Relaxed structures: P21/m TiS3(001) on Pm-3m SrZrO3(110)

3 cells of TiS3(001) on 2 of SrZrO3(110), with [1-10] along [1-10]; the film is strained by −0.7% and −4.2% in the plane and +1.3% along its normal. The learned potential PET-MAD placed the film on the substrate, for up to three pairs of terminations. DFT then relaxed up to 6 Å on each side of the interface, with the rest of the substrate held and the rest of the film rigid, and the same atoms of each slab alone.

The interface (42 O, 54 S, 14 Sr, 18 Ti and 14 Zr atoms), relaxed in r2SCAN+rVV10:
142
Lattice="0 5.8546 0 -8.2797 0 0 0 0 60.48" pbc="T T F"
O -6.205 4.827 7.716
O -2.065 4.827 7.716
O -8.277 2.68 8.424
O -4.138 2.68 8.424
Sr -8.278 0.119 8.573
Sr -4.138 0.119 8.573
Zr -6.208 3.133 8.627
Zr -2.068 3.133 8.627
O -6.208 1.164 9.786
O -2.068 1.164 9.786
O -6.211 4.005 10.387
O -2.071 4.005 10.387
Zr -6.209 0.033 11.464
Zr -2.07 0.033 11.464
O -4.139 5.761 11.505
O 0.001 5.761 11.505
Sr -4.14 3.079 11.671
Sr 0 3.079 11.671
O -6.21 1.464 12.981
O -2.07 1.464 12.981
O -6.21 4.391 12.981
O -2.07 4.391 12.981
Sr -4.14 0 14.444
Sr 0 0 14.444
Zr -6.21 2.927 14.444
O -4.14 2.927 14.444
Zr -2.07 2.927 14.444
O 0 2.927 14.444
O -6.21 1.464 15.908
O -2.07 1.464 15.908
O -6.21 4.391 15.908
O -2.07 4.391 15.908
Zr -6.21 0 17.372
O -4.14 0 17.372
Zr -2.07 0 17.372
O 0 0 17.372
Sr -4.14 2.927 17.372
Sr 0 2.927 17.372
O -6.21 1.464 18.835
O -2.07 1.464 18.835
O -6.21 4.391 18.835
O -2.07 4.391 18.835
Sr -4.14 0 20.299
Sr 0 0 20.299
Zr -6.21 2.927 20.299
O -4.14 2.927 20.299
Zr -2.07 2.927 20.299
O 0 2.927 20.299
O -6.21 1.464 21.763
O -2.07 1.464 21.763
O -6.21 4.391 21.763
O -2.07 4.391 21.763
Sr -8.277 3.044 23.106
Sr -4.144 3.038 23.098
O 0 5.783 23.247
Zr -6.213 0.026 23.27
Zr -2.067 0.025 23.266
O -4.14 5.809 23.259
O -2.08 4.014 24.346
O -6.202 4.026 24.366
O -6.222 1.209 24.933
O -2.057 1.206 24.93
Sr -4.14 0.158 26.108
Zr -6.21 3.137 26.129
Zr -2.075 3.131 26.108
Sr -8.278 0.157 26.158
O -4.139 2.701 26.284
O 0 2.718 26.294
O -6.203 4.858 27.007
O -2.078 4.861 26.972
S -6.178 2.26 29.259
S -1.795 2.568 29.287
S -3.425 0.307 29.376
S -7.338 0.588 29.405
S -0.635 4.223 29.449
S -4.552 4.475 29.458
Ti -5.358 0.452 30.879
Ti -8.121 2.409 30.868
Ti -2.598 4.359 30.893
S -1.226 0.461 31.821
S -3.981 2.404 31.818
S -6.74 4.356 31.823
S -6.738 1.442 32.658
S -1.222 3.371 32.67
S -3.983 5.343 32.674
Ti -2.601 1.432 33.608
Ti -5.361 3.383 33.608
Ti -8.121 5.335 33.608
S -0.618 1.284 35.103
S -4.575 1.602 35.13
S -3.378 3.235 35.103
S -7.335 3.554 35.13
S -6.138 5.187 35.103
S -1.815 5.505 35.13
S -6.782 1.352 38.195
S -2.45 1.666 38.224
S -1.262 3.304 38.195
S -5.21 3.617 38.224
S -4.022 5.255 38.195
S -7.969 5.569 38.224
Ti -0.468 1.519 39.717
Ti -3.228 3.471 39.717
Ti -5.988 5.422 39.717
S -4.611 1.517 40.664
S -7.371 3.468 40.664
S -1.851 5.42 40.664
S -7.368 0.542 41.509
S -1.848 2.494 41.509
S -4.608 4.445 41.509
Ti -3.23 0.542 42.457
Ti -5.99 2.494 42.457
Ti -0.47 4.445 42.457
S -1.247 0.394 43.952
S -5.204 0.713 43.98
S -4.007 2.346 43.952
S -7.963 2.664 43.98
S -6.767 4.297 43.952
S -2.444 4.616 43.98
S -7.411 0.463 47.044
S -1.891 2.414 47.044
S -4.651 4.366 47.044
S -3.079 0.776 47.073
S -5.838 2.728 47.073
S -0.319 4.679 47.073
Ti -1.097 0.629 48.566
Ti -3.857 2.581 48.566
Ti -6.617 4.532 48.566
S -5.237 0.626 49.508
S -7.997 2.578 49.508
S -2.477 4.529 49.508
S -2.477 1.604 50.342
S -5.237 3.555 50.342
S -7.996 5.507 50.342
Ti -6.619 1.604 51.291
Ti -1.099 3.555 51.291
Ti -3.859 5.507 51.291
S -4.646 1.457 52.782
S -0.303 1.762 52.805
S -7.406 3.409 52.782
S -3.063 3.713 52.805
S -1.886 5.361 52.782
S -5.823 5.665 52.805

The strained slab of P21/m TiS3(001) alone (54 S and 18 Ti atoms), relaxed in r2SCAN+rVV10:
72
Lattice="0 5.8546 0 -8.2797 0 0 0 0 38.4" pbc="T T F"
S -3.407 0.344 7.495
S -7.326 0.628 7.479
S -6.167 2.295 7.495
S -1.806 2.58 7.479
S -0.646 4.247 7.495
S -4.566 4.532 7.479
Ti -5.369 0.482 8.992
Ti -8.129 2.433 8.992
Ti -2.609 4.385 8.992
S -1.23 0.481 9.935
S -3.99 2.433 9.935
S -6.75 4.384 9.935
S -6.749 1.458 10.78
S -1.229 3.409 10.78
S -3.989 5.361 10.78
Ti -2.609 1.457 11.721
Ti -5.369 3.409 11.721
Ti -8.129 5.36 11.721
S -0.626 1.309 13.216
S -4.582 1.628 13.244
S -3.386 3.261 13.216
S -7.342 3.579 13.244
S -6.146 5.212 13.216
S -1.822 5.531 13.244
S -6.79 1.378 16.308
S -2.457 1.691 16.337
S -1.27 3.329 16.308
S -5.217 3.643 16.337
S -4.03 5.281 16.308
S -7.977 5.594 16.337
Ti -0.476 1.544 17.83
Ti -3.236 3.496 17.83
Ti -5.996 5.447 17.83
S -4.618 1.542 18.777
S -7.378 3.494 18.777
S -1.859 5.445 18.777
S -7.376 0.568 19.622
S -1.856 2.519 19.622
S -4.616 4.471 19.622
Ti -3.238 0.568 20.57
Ti -5.998 2.519 20.57
Ti -0.478 4.471 20.57
S -1.255 0.42 22.066
S -5.211 0.738 22.093
S -4.015 2.371 22.066
S -7.971 2.69 22.093
S -6.775 4.323 22.066
S -2.451 4.641 22.093
S -7.419 0.488 25.158
S -3.086 0.802 25.186
S -1.899 2.439 25.158
S -5.846 2.753 25.186
S -4.659 4.391 25.158
S -0.326 4.705 25.186
Ti -1.105 0.655 26.679
Ti -3.865 2.606 26.679
Ti -6.625 4.558 26.679
S -5.245 0.652 27.621
S -8.005 2.603 27.621
S -2.485 4.555 27.621
S -2.484 1.629 28.456
S -5.244 3.581 28.456
S -8.004 5.532 28.456
Ti -6.626 1.629 29.404
Ti -1.106 3.58 29.404
Ti -3.866 5.532 29.404
S -4.654 1.483 30.895
S -0.311 1.787 30.919
S -7.413 3.434 30.895
S -3.071 3.739 30.919
S -1.894 5.386 30.895
S -5.831 5.69 30.919
